Relaxed structures: Fm-3m Mg2Ge(110) on Pn-3m SiC2N4(110)

2 cells of Mg2Ge(110) on 1 of SiC2N4(110), with [001] along [001]; the film is strained by +4.7% and +4.7% in the plane and −2.1% along its normal. The learned potential PET-MAD placed the film on the substrate, for up to three pairs of terminations. DFT then relaxed up to 6 Å on each side of the interface, with the rest of the substrate held and the rest of the film rigid, and the same atoms of each slab alone.

The interface (16 C, 20 Ge, 40 Mg, 32 N and 8 Si atoms), relaxed in r2SCAN+rVV10:
116
Lattice="6.6394 0 0 0 9.3895 0 0 0 53.76" pbc="T T F"
N 1.835 4.974 7.09
C 1.459 5.056 8.207
N 1.134 5.14 9.432
N 4.663 1.501 10.313
C 5.068 2.673 10.429
N 5.552 3.739 10.5
Si 6.593 5.148 10.536
N 5.458 6.465 10.452
C 4.734 7.362 10.666
N 3.877 8.237 10.911
Si 3.689 0.442 11.065
N 2.428 1.002 11.966
N 0.525 5.235 12.126
C 1.696 0.453 12.79
C 1.457 4.982 12.852
N 0.966 0 13.598
N 2.354 4.695 13.598
Si 0 0 14.964
N 5.674 1.366 14.964
C 4.98 2.347 14.964
N 4.286 3.329 14.964
Si 3.32 4.695 14.964
N 4.286 6.061 14.964
C 4.98 7.042 14.964
N 5.674 8.024 14.964
N 0.966 0 16.33
N 2.354 4.695 16.33
C 1.66 0 17.311
C 1.66 4.695 17.311
N 2.354 0 18.293
N 0.966 4.695 18.293
Si 3.32 0 19.659
N 4.286 1.366 19.659
C 4.98 2.347 19.659
N 5.674 3.329 19.659
Si 0 4.695 19.659
N 5.674 6.061 19.659
C 4.98 7.042 19.659
N 4.286 8.024 19.659
N 0.977 4.706 21.029
N 2.276 9.358 20.992
C 1.282 8.856 21.449
N 0.28 8.351 21.92
C 1.524 4.611 22.095
N 4.784 0.354 22.981
N 2.04 4.565 23.191
C 4.287 1.415 23.313
N 4.768 4.964 23.253
Si 6.029 8.652 23.332
C 5.136 6.063 23.55
N 3.731 2.448 23.582
Si 3.448 4.083 24.043
N 5.506 7.15 24.007
N 0.392 9.194 24.596
C 0.369 1.001 24.916
N 0.326 2.145 25.29
Mg 5.173 7.355 26.262
Ge 3.511 4.69 26.356
Mg 5.241 2.338 26.541
Mg 2.101 7.304 26.537
Ge 3.582 0.131 26.562
Mg 1.971 2.354 26.599
Ge 0.218 7.089 28.511
Mg 1.791 4.73 28.621
Mg 5.259 4.748 28.577
Mg 1.92 0.089 28.718
Mg 5.188 0.051 28.706
Ge 0.223 2.414 28.753
Ge 3.545 4.768 30.798
Mg 1.898 7.091 30.841
Mg 5.185 7.084 30.849
Ge 3.542 0.045 30.934
Mg 1.892 2.421 30.892
Mg 5.187 2.419 30.883
Mg 1.871 0.057 33.079
Mg 5.208 0.058 33.08
Ge 0.222 2.404 33.08
Mg 1.871 4.752 33.079
Mg 5.208 4.753 33.08
Ge 0.222 7.099 33.08
Ge 3.542 0.057 35.275
Mg 1.889 2.405 35.275
Mg 5.191 2.404 35.274
Ge 3.542 4.752 35.275
Mg 1.889 7.1 35.275
Mg 5.191 7.099 35.274
Mg 1.871 0.057 37.47
Mg 5.208 0.058 37.47
Ge 0.222 2.404 37.47
Mg 1.871 4.752 37.47
Mg 5.208 4.753 37.47
Ge 0.222 7.099 37.47
Ge 3.542 0.057 39.665
Mg 1.889 2.405 39.665
Mg 5.191 2.404 39.665
Ge 3.542 4.752 39.665
Mg 1.889 7.1 39.665
Mg 5.191 7.099 39.665
Mg 1.871 0.057 41.86
Mg 5.208 0.058 41.861
Ge 0.222 2.404 41.86
Mg 1.871 4.752 41.86
Mg 5.208 4.753 41.861
Ge 0.222 7.099 41.86
Ge 3.54 0.056 44.126
Mg 1.872 2.404 44.07
Mg 5.204 2.404 44.069
Ge 3.54 4.751 44.126
Mg 1.872 7.099 44.07
Mg 5.204 7.098 44.069
Mg 1.683 0.056 46.138
Mg 5.391 0.054 46.139
Mg 5.391 4.749 46.139
Mg 1.683 4.75 46.138
Ge 0.221 2.399 46.239
Ge 0.221 7.094 46.239

The strained slab of Fm-3m Mg2Ge(110) alone (20 Ge and 40 Mg atoms), relaxed in r2SCAN+rVV10:
60
Lattice="6.6394 0 0 0 9.3895 0 0 0 33.6" pbc="T T F"
Ge 3.325 0.022 6.879
Ge 3.325 4.717 6.879
Mg 1.853 2.369 7.015
Mg 4.796 2.369 7.016
Mg 1.853 7.064 7.015
Mg 4.796 7.064 7.016
Ge 0.005 2.369 9.033
Ge 0.005 7.064 9.033
Mg 1.681 0.022 9.087
Mg 4.97 0.022 9.087
Mg 1.681 4.717 9.087
Mg 4.97 4.717 9.087
Ge 3.326 0.024 11.326
Mg 1.692 2.371 11.287
Mg 4.96 2.371 11.288
Ge 3.326 4.719 11.326
Mg 1.692 7.066 11.287
Mg 4.96 7.066 11.288
Mg 1.656 0.025 13.495
Mg 4.994 0.026 13.496
Ge 0.007 2.372 13.495
Mg 1.656 4.72 13.495
Mg 4.994 4.721 13.496
Ge 0.007 7.067 13.495
Ge 3.327 0.025 15.69
Mg 1.674 2.374 15.691
Mg 4.976 2.373 15.69
Ge 3.327 4.72 15.69
Mg 1.674 7.068 15.691
Mg 4.976 7.067 15.69
Mg 1.656 0.025 17.885
Mg 4.994 0.026 17.886
Ge 0.007 2.372 17.886
Mg 1.656 4.72 17.885
Mg 4.994 4.721 17.886
Ge 0.007 7.067 17.886
Ge 3.327 0.025 20.081
Mg 1.674 2.374 20.081
Mg 4.976 2.373 20.08
Ge 3.327 4.72 20.081
Mg 1.674 7.068 20.081
Mg 4.976 7.067 20.08
Mg 1.656 0.025 22.275
Mg 4.994 0.026 22.276
Ge 0.007 2.372 22.276
Mg 1.656 4.72 22.275
Mg 4.994 4.721 22.276
Ge 0.007 7.067 22.276
Ge 3.325 0.025 24.541
Mg 1.658 2.373 24.485
Mg 4.989 2.372 24.485
Ge 3.325 4.72 24.541
Mg 1.658 7.067 24.485
Mg 4.989 7.067 24.485
Mg 1.468 0.024 26.554
Mg 5.176 0.023 26.555
Mg 1.468 4.719 26.554
Mg 5.176 4.717 26.555
Ge 0.006 2.367 26.655
Ge 0.006 7.062 26.655
